Relaxed structures: C2/m Lu2Si2O7(010) on R-3c Ba3W2O9(11-23)

4 cells of Lu2Si2O7(010) on 1 of Ba3W2O9(11-23), with [101] along [01-1-1]; the film is strained by +1.9% and −4.6% in the plane and +1.4% along its normal. The learned potential PET-MAD placed the film on the substrate, for up to three pairs of terminations. DFT then relaxed up to 6 Å on each side of the interface, with the rest of the substrate held and the rest of the film rigid, and the same atoms of each slab alone.

The interface (36 Ba, 40 Lu, 248 O, 40 Si and 24 W atoms), relaxed in r2SCAN+rVV10:
388
Lattice="7.4355 0 0 -0.5753 16.0933 0 0 0 57.6" pbc="T T F"
O 3.877 14.626 6.886
O 1.088 14.012 7.758
W 2.544 15.011 7.988
O 2.795 0.661 8.103
O 3.672 3.433 8.167
O 4.86 6.156 8.362
Ba 5.936 13.717 8.427
O -0.318 11.528 8.587
O 4.727 10.418 8.984
W 4.267 4.713 9.24
Ba 1.237 2.838 9.297
O 0.395 9.067 9.312
O 7.195 0.211 9.368
O 2.369 5.433 9.471
Ba 3.358 8.235 9.55
O 3.258 14.51 9.56
W 6.401 10.197 9.706
O 5.875 3.955 9.755
Ba 1.838 12.053 9.918
Ba 4.689 1.318 10.055
Ba 7 6.663 10.091
O 5.688 8.723 10.766
O 3.372 3.56 10.89
O 0.39 14.213 10.893
O 2.017 0.727 11.005
O 4.351 5.903 11.017
W -0.159 15.944 11.018
O 6.909 11.175 11.161
O 0.88 4.427 11.527
W 2.47 5.317 11.537
O 1.944 7.062 11.606
O 2.905 9.931 11.632
O 6.988 1.618 11.703
O 4.106 12.485 11.71
O 5.44 15.367 11.673
Ba 5.589 3.981 12.659
O 4.508 1.24 12.755
O 6.708 6.639 12.842
Ba 0.4 9.363 12.822
W 3.611 11.142 12.798
Ba 2.697 14.683 12.822
O 1.713 11.994 12.908
O 0.011 15.846 13.12
O 3.057 5.018 13.227
Ba 6.447 13.122 13.154
W 6.114 0.565 13.275
Ba 1.824 2.372 13.303
Ba 4.181 7.733 13.347
O 5.177 10.406 13.326
O 6.742 1.835 14.401
O 2.722 10.131 14.39
O 3.723 12.479 14.39
O 5.044 15.319 14.392
O 0.4 4.629 14.501
W -0.087 6.376 14.515
O 1.504 7.246 14.491
O 0.222 11.036 14.998
W 1.813 11.905 14.975
O 1.326 13.652 14.989
O 2.994 0.354 15.088
O 4.117 2.962 15.098
O 5.439 5.803 15.099
O 6.44 8.151 15.099
O 3.939 7.838 16.144
Ba 4.986 10.553 16.142
W 3.63 1.622 16.218
Ba 2.722 5.148 16.175
O 6.137 13.223 16.243
Ba -0.118 15.929 16.175
O 1.721 2.436 16.305
O 0.005 6.337 16.59
Ba 6.439 3.625 16.721
W 5.531 7.151 16.678
Ba 1.269 8.937 16.721
O 2.449 11.643 16.653
O 5.222 0.935 16.752
Ba 3.6 14.313 16.754
O 2.722 0.622 17.796
O 3.723 2.97 17.796
O 5.044 5.811 17.798
O 6.167 8.419 17.807
O -0.176 11.214 17.907
W 6.773 12.961 17.921
O 0.929 13.831 17.897
O 0.222 1.527 18.405
W 1.813 2.397 18.381
O 1.326 4.144 18.395
O 2.419 6.938 18.494
O 3.542 9.547 18.504
O 4.863 12.387 18.505
O 5.864 14.736 18.505
Ba 4.986 1.044 19.548
O 6.137 3.715 19.649
Ba -0.118 6.42 19.581
W 3.055 8.206 19.624
Ba 2.147 11.733 19.581
O 3.364 14.422 19.55
O 1.145 9.021 19.711
O 6.865 12.921 19.996
O 2.449 2.134 20.059
Ba 5.864 10.209 20.127
W 4.956 13.736 20.084
Ba 0.693 15.522 20.127
Ba 3.6 4.805 20.16
O 4.647 7.519 20.158
O 2.147 7.206 21.202
O 3.148 9.555 21.202
O 4.469 12.395 21.204
O 5.592 15.004 21.213
O 7.26 1.705 21.313
W 6.773 3.452 21.327
O 0.929 4.322 21.303
O 7.082 8.111 21.811
W 1.238 8.981 21.787
O 0.751 10.728 21.801
O 3.542 0.038 21.91
O 4.863 2.879 21.911
O 5.864 5.227 21.911
O 1.844 13.523 21.9
Ba 2.212 2.193 22.862
Ba 4.52 7.703 22.921
O 3.44 4.998 23.025
Ba 6.739 12.901 23.038
W 2.551 14.756 22.998
O 0.562 15.501 23.146
O 6.869 3.45 23.382
O 1.879 8.691 23.447
O 5.43 10.202 23.48
O 4.152 14.05 23.469
Ba 5.956 0.768 23.558
W 5.037 4.294 23.56
Ba 0.797 6.025 23.615
Ba 2.832 11.285 23.832
O 2.648 16.085 24.524
O 4.482 2.912 24.588
O 1.671 13.731 24.556
O 5.613 5.548 24.719
O 0.164 10.943 24.986
O 0.775 1.029 25.181
W 6.062 10.081 25.191
W 0.683 15.372 25.191
O 6.547 8.334 25.256
O 1.669 4.285 25.355
O 6.553 14.517 25.356
O 4.997 11.789 25.615
O 4.054 9.51 25.747
Ba 4.007 14.238 26.102
Ba 3.019 1.84 26.403
O 2.377 6.767 26.352
O 5.432 0.744 26.667
O 2.348 11.568 26.711
O 1.48 15.232 26.821
W 2.058 5.007 26.942
W 3.976 10.972 27.136
Ba 4.807 7.343 27.172
O 3.813 4.748 27.293
Ba 1.168 8.824 27.441
O 6.07 10.056 27.357
Ba 6.303 3.705 27.476
O 1.532 3.382 27.837
O 0.514 5.795 27.836
O 4.556 12.318 28.201
Ba 0.238 13.262 28.303
O 5.22 14.84 28.331
O 3.598 9.692 28.379
W 5.62 0.602 28.485
O 4.134 1.669 28.735
O 7.088 1.535 28.765
Lu 1.972 2.088 29.739
Lu 5.439 9.979 29.715
O 4.988 7.835 29.827
O 1.002 7.964 29.921
Lu 3.925 13.907 29.908
O 0.986 16.003 29.86
Lu 0.566 5.834 30.029
O 6.508 11.851 30.045
O 2.557 12.309 30.025
O 6.742 4.094 30.094
O 2.577 4.175 30.064
O 4.642 16.043 30.329
O 0.091 13.919 31.137
O 1.71 10.133 31.182
Si 5.085 7.146 31.3
Si 0.801 8.806 31.316
O 4.278 10.655 31.339
Si 2.775 11.323 31.295
Si 1.061 15.256 31.286
O 3.254 1.366 31.441
O 4.204 5.788 31.393
O 6.703 9.366 31.363
Si 6.458 12.726 31.4
O 0.851 2.504 31.498
Si 6.857 3.268 31.49
Si 2.945 4.792 31.503
O 6.614 6.632 31.473
O 2.578 14.672 31.459
Si 4.76 0.843 31.625
O 4.987 13.418 31.572
O 5.683 2.167 31.708
O 1.6 5.625 31.824
O 4.61 8.046 32.604
O 1.196 8.101 32.74
O 2.581 12.078 32.737
O 0.575 16.019 32.659
O 3.219 3.824 32.77
O 6.728 4.158 32.842
O 6.707 11.904 32.758
O 4.496 16.034 32.932
Lu 5.575 10.007 33.081
Lu 2.132 1.948 33.164
Lu 3.602 14.002 33.21
Lu 0.164 6.127 33.289
Lu 4.928 3.921 34.109
Lu 2.933 7.969 34.081
Lu 0.913 11.955 34.146
Lu 6.34 15.999 34.117
O 0.448 1.826 34.506
O 3.863 2.018 34.515
O 5.841 5.883 34.5
O 1.909 6.087 34.54
O 3.903 9.898 34.485
O -0.166 10.05 34.503
O 1.889 13.907 34.507
O 5.348 14.07 34.492
O 5.733 0.612 35.848
Si 4.212 1.16 35.848
Si 0.152 2.694 35.848
O 6.064 3.234 35.846
O 1.175 3.942 35.849
O 3.73 4.636 35.848
Si 2.21 5.183 35.848
Si 5.584 6.717 35.848
O 4.061 7.257 35.846
O 6.608 7.965 35.849
O 1.727 8.659 35.848
Si 0.207 9.206 35.848
Si 3.582 10.741 35.848
O 2.058 11.281 35.846
O 4.606 11.989 35.849
O -0.275 12.682 35.848
Si 5.64 13.23 35.848
Si 1.579 14.764 35.848
O 0.056 15.304 35.846
O 2.603 16.012 35.849
O 0.48 1.873 37.21
O 3.885 1.982 37.21
O 5.913 5.897 37.21
O 1.883 6.005 37.21
O 3.91 9.92 37.21
O -0.12 10.028 37.21
O 1.907 13.943 37.21
O 5.313 14.052 37.21
Lu 4.9 3.938 37.563
Lu 2.897 7.962 37.563
Lu 0.894 11.985 37.563
Lu 6.327 16.008 37.563
Lu 2.181 1.927 38.557
Lu 0.179 5.95 38.557
Lu 5.612 9.974 38.557
Lu 3.609 13.997 38.557
O 3.2 3.881 38.916
O 6.598 3.995 38.914
O 1.197 7.904 38.916
O 4.595 8.018 38.914
O 6.63 11.927 38.916
O 2.592 12.042 38.914
O 4.628 15.951 38.916
O 0.59 16.065 38.914
Si 4.871 0.682 40.274
O 3.347 1.222 40.273
O 5.895 1.931 40.276
O 1.014 2.624 40.274
Si 6.929 3.171 40.275
Si 2.868 4.706 40.274
O 1.345 5.246 40.273
O 3.892 5.954 40.276
O 6.446 6.647 40.274
Si 4.926 7.195 40.275
Si 0.865 8.729 40.274
O 6.777 9.269 40.273
O 1.889 9.977 40.276
O 4.444 10.671 40.274
Si 2.923 11.218 40.275
Si 6.298 12.752 40.274
O 4.775 13.292 40.273
O -0.114 14.001 40.276
O 2.441 14.694 40.274
Si 0.92 15.241 40.275
O 3.196 3.885 41.637
O 6.602 3.994 41.637
O 1.193 7.909 41.637
O 4.599 8.017 41.637
O 6.626 11.932 41.637
O 2.596 12.04 41.637
O 4.623 15.955 41.637
O 0.594 16.063 41.637
Lu 2.183 1.927 41.989
Lu 0.181 5.95 41.989
Lu 5.613 9.973 41.989
Lu 3.611 13.997 41.989
Lu 4.898 3.939 42.984
Lu 2.895 7.962 42.984
Lu 0.892 11.985 42.984
Lu 6.325 16.009 42.984
O 0.484 1.869 43.342
O 3.881 1.983 43.341
O 5.917 5.892 43.342
O 1.879 6.007 43.341
O 3.914 9.916 43.342
O -0.124 10.03 43.341
O 1.911 13.939 43.342
O 5.309 14.053 43.341
O 5.733 0.612 44.701
Si 4.212 1.16 44.701
Si 0.152 2.694 44.701
O 6.064 3.234 44.699
O 1.175 3.942 44.702
O 3.73 4.636 44.701
Si 2.21 5.183 44.701
Si 5.584 6.717 44.701
O 4.061 7.257 44.699
O 6.608 7.965 44.702
O 1.727 8.659 44.701
Si 0.207 9.206 44.701
Si 3.582 10.741 44.701
O 2.058 11.281 44.699
O 4.606 11.989 44.702
O -0.275 12.682 44.701
Si 5.64 13.23 44.701
Si 1.579 14.764 44.701
O 0.056 15.304 44.699
O 2.603 16.012 44.702
O 0.453 1.851 46.048
O 3.911 2.003 46.048
O 5.886 5.875 46.048
O 1.908 6.026 46.048
O 3.883 9.898 46.048
O -0.094 10.05 46.048
O 1.88 13.921 46.048
O 5.339 14.073 46.048
Lu 4.897 3.938 46.492
Lu 2.895 7.962 46.492
Lu 0.892 11.985 46.492
Lu 6.325 16.008 46.492
Lu 2.181 1.926 47.363
Lu 0.178 5.949 47.363
Lu 5.611 9.973 47.363
Lu 3.609 13.996 47.363
O 3.194 3.864 47.871
O 6.599 4.011 47.871
O 1.191 7.887 47.871
O 4.597 8.034 47.871
O 6.624 11.911 47.871
O 2.594 12.058 47.871
O 4.621 15.934 47.871
O 0.591 16.081 47.871
O 3.394 1.336 49.072
O 0.966 2.512 49.073
O 1.391 5.36 49.072
O 6.398 6.535 49.073
O 6.824 9.383 49.072
O 4.396 10.559 49.073
O 4.821 13.406 49.072
O 2.393 14.582 49.073
Si 4.884 0.683 49.247
O 5.897 1.926 49.203
Si 6.912 3.169 49.246
Si 2.882 4.706 49.247
O 3.894 5.95 49.203
Si 4.909 7.193 49.246
Si 0.879 8.729 49.247
O 1.892 9.973 49.203
Si 2.906 11.216 49.246
Si 6.312 12.753 49.247
O -0.111 13.996 49.203
Si 0.904 15.239 49.246
Lu 2.18 1.928 50.632
O 2.901 3.921 50.647
O 6.894 3.953 50.647
Lu 0.178 5.951 50.632
O 0.899 7.944 50.647
O 4.892 7.977 50.647
Lu 5.611 9.974 50.632
O 2.889 12 50.647
O 6.331 11.967 50.647
Lu 3.608 13.997 50.632
O 0.886 16.023 50.647
O 4.329 15.991 50.647

The strained slab of C2/m Lu2Si2O7(010) alone (40 Lu, 140 O and 40 Si atoms), relaxed in r2SCAN+rVV10:
220
Lattice="7.4355 0 0 -0.5753 16.0933 0 0 0 34.56" pbc="T T F"
Lu 1.887 1.983 6.985
O 7.117 3.865 6.96
O 2.689 3.961 6.962
Lu 0.465 5.853 6.984
O 1.04 7.865 6.987
O 4.748 8.012 6.989
Lu 5.321 10.026 6.984
O 3.109 11.916 6.959
O 6.122 12.003 6.961
Lu 3.892 13.904 6.982
O 4.47 15.915 6.987
O 0.742 16.062 6.989
Si 4.826 0.709 8.31
O 5.742 2.042 8.326
O 4.051 5.793 8.329
Si 4.967 7.126 8.311
Si 0.823 8.754 8.308
O 1.739 10.088 8.32
O 0.044 13.841 8.323
Si 0.96 15.174 8.31
O 3.296 1.31 8.366
Si 6.878 3.171 8.403
Si 2.917 4.661 8.402
O 6.497 6.524 8.366
O 6.728 9.354 8.366
Si 2.873 11.218 8.399
Si 6.347 12.707 8.399
O 2.49 14.572 8.367
O 0.868 2.422 8.692
O 1.49 5.409 8.686
O 4.299 10.47 8.688
O 4.919 13.455 8.682
O 3.23 3.749 9.711
O 6.563 4.086 9.708
O 4.662 7.899 9.742
O 1.131 7.983 9.739
O 6.661 11.798 9.709
O 2.557 12.131 9.707
O 0.654 15.945 9.741
O 4.558 16.028 9.739
Lu 2.222 1.808 10.214
Lu 0.143 6.025 10.213
Lu 5.652 9.857 10.212
Lu 3.573 14.069 10.211
Lu 4.898 3.92 11.109
Lu 2.896 7.943 11.095
Lu 0.892 11.966 11.109
Lu 6.324 15.99 11.095
O 0.475 1.807 11.513
O 3.912 1.999 11.519
O 5.89 5.839 11.521
O 1.89 6.032 11.51
O 3.906 9.854 11.512
O -0.094 10.046 11.519
O 1.885 13.885 11.521
O 5.32 14.078 11.51
O 6.065 3.216 12.849
O 4.062 7.239 12.849
O 2.059 11.263 12.849
O 0.057 15.286 12.849
O 5.734 0.595 12.851
Si 4.213 1.142 12.851
Si 0.153 2.676 12.851
O 1.176 3.924 12.852
O 3.731 4.618 12.851
Si 2.211 5.165 12.851
Si 5.585 6.699 12.851
O 6.609 7.948 12.852
O 1.728 8.641 12.851
Si 0.208 9.188 12.851
Si 3.583 10.723 12.851
O 4.607 11.971 12.852
O -0.274 12.665 12.851
Si 5.641 13.212 12.851
Si 1.58 14.746 12.851
O 2.604 15.994 12.852
O 0.481 1.856 14.213
O 3.886 1.964 14.213
O 5.913 5.879 14.213
O 1.884 5.987 14.213
O 3.911 9.902 14.213
O -0.119 10.011 14.213
O 1.908 13.926 14.213
O 5.314 14.034 14.213
Lu 4.901 3.921 14.566
Lu 2.898 7.944 14.566
Lu 0.895 11.967 14.566
Lu 6.328 15.991 14.566
Lu 2.182 1.909 15.56
Lu 0.18 5.933 15.56
Lu 5.613 9.956 15.56
Lu 3.61 13.979 15.56
O 3.201 3.863 15.919
O 6.599 3.977 15.917
O 1.198 7.886 15.919
O 4.596 8.001 15.917
O 6.631 11.909 15.919
O 2.594 12.024 15.917
O 4.628 15.933 15.919
O 0.591 16.047 15.917
Si 4.872 0.664 17.277
O 3.348 1.204 17.276
O 5.896 1.913 17.279
O 1.015 2.606 17.277
Si 6.93 3.154 17.277
Si 2.869 4.688 17.277
O 1.346 5.228 17.276
O 3.893 5.936 17.279
O 6.447 6.629 17.277
Si 4.927 7.177 17.277
Si 0.866 8.711 17.277
O 6.778 9.251 17.276
O 1.89 9.959 17.279
O 4.445 10.653 17.277
Si 2.924 11.2 17.277
Si 6.299 12.734 17.277
O 4.776 13.274 17.276
O -0.113 13.983 17.279
O 2.442 14.676 17.277
Si 0.922 15.223 17.277
O 3.197 3.867 18.64
O 6.603 3.976 18.64
O 1.194 7.891 18.64
O 4.6 7.999 18.64
O 6.627 11.914 18.64
O 2.597 12.022 18.64
O 4.625 15.937 18.64
O 0.595 16.046 18.64
Lu 2.184 1.909 18.992
Lu 0.182 5.932 18.992
Lu 5.614 9.956 18.992
Lu 3.612 13.979 18.992
Lu 4.899 3.921 19.987
Lu 2.896 7.944 19.987
Lu 0.893 11.968 19.987
Lu 6.326 15.991 19.987
O 0.485 1.851 20.345
O 3.882 1.966 20.344
O 5.918 5.875 20.345
O 1.88 5.989 20.344
O 3.915 9.898 20.345
O -0.123 10.012 20.344
O 1.912 13.921 20.345
O 5.31 14.035 20.344
O 5.734 0.595 21.704
Si 4.213 1.142 21.704
Si 0.153 2.676 21.704
O 6.065 3.216 21.702
O 1.176 3.924 21.705
O 3.731 4.618 21.704
Si 2.211 5.165 21.704
Si 5.585 6.699 21.704
O 4.062 7.239 21.702
O 6.609 7.948 21.705
O 1.728 8.641 21.704
Si 0.208 9.188 21.704
Si 3.583 10.723 21.704
O 2.059 11.263 21.702
O 4.607 11.971 21.705
O -0.274 12.665 21.704
Si 5.641 13.212 21.704
Si 1.58 14.746 21.704
O 0.057 15.286 21.702
O 2.604 15.994 21.705
O 0.454 1.833 23.051
O 3.912 1.985 23.051
O 5.887 5.857 23.051
O 1.909 6.008 23.051
O 3.884 9.88 23.051
O -0.093 10.032 23.051
O 1.882 13.903 23.051
O 5.34 14.055 23.051
Lu 4.898 3.921 23.495
Lu 2.896 7.944 23.495
Lu 0.893 11.967 23.495
Lu 6.326 15.991 23.495
Lu 2.182 1.908 24.366
Lu 0.18 5.932 24.366
Lu 5.612 9.955 24.366
Lu 3.61 13.978 24.366
O 3.195 3.846 24.874
O 6.6 3.993 24.874
O 1.192 7.87 24.874
O 4.598 8.017 24.874
O 6.625 11.893 24.874
O 2.595 12.04 24.874
O 4.622 15.916 24.874
O 0.592 16.063 24.874
O 3.395 1.319 26.075
O 0.967 2.494 26.076
O 1.392 5.342 26.075
O 6.399 6.518 26.076
O 6.825 9.365 26.075
O 4.397 10.541 26.076
O 4.822 13.389 26.075
O 2.394 14.564 26.076
Si 4.885 0.665 26.25
O 5.898 1.908 26.206
Si 6.913 3.152 26.249
Si 2.883 4.688 26.25
O 3.896 5.932 26.206
Si 4.91 7.175 26.249
Si 0.88 8.711 26.25
O 1.893 9.955 26.206
Si 2.907 11.198 26.249
Si 6.313 12.735 26.25
O -0.11 13.978 26.206
Si 0.905 15.222 26.249
Lu 2.182 1.91 27.635
O 2.902 3.903 27.65
O 6.895 3.935 27.649
Lu 0.179 5.933 27.635
O 0.9 7.926 27.65
O 4.893 7.959 27.649
Lu 5.612 9.956 27.635
O 6.332 11.95 27.65
O 2.89 11.982 27.649
Lu 3.609 13.98 27.635
O 0.887 16.005 27.649
O 4.33 15.973 27.65
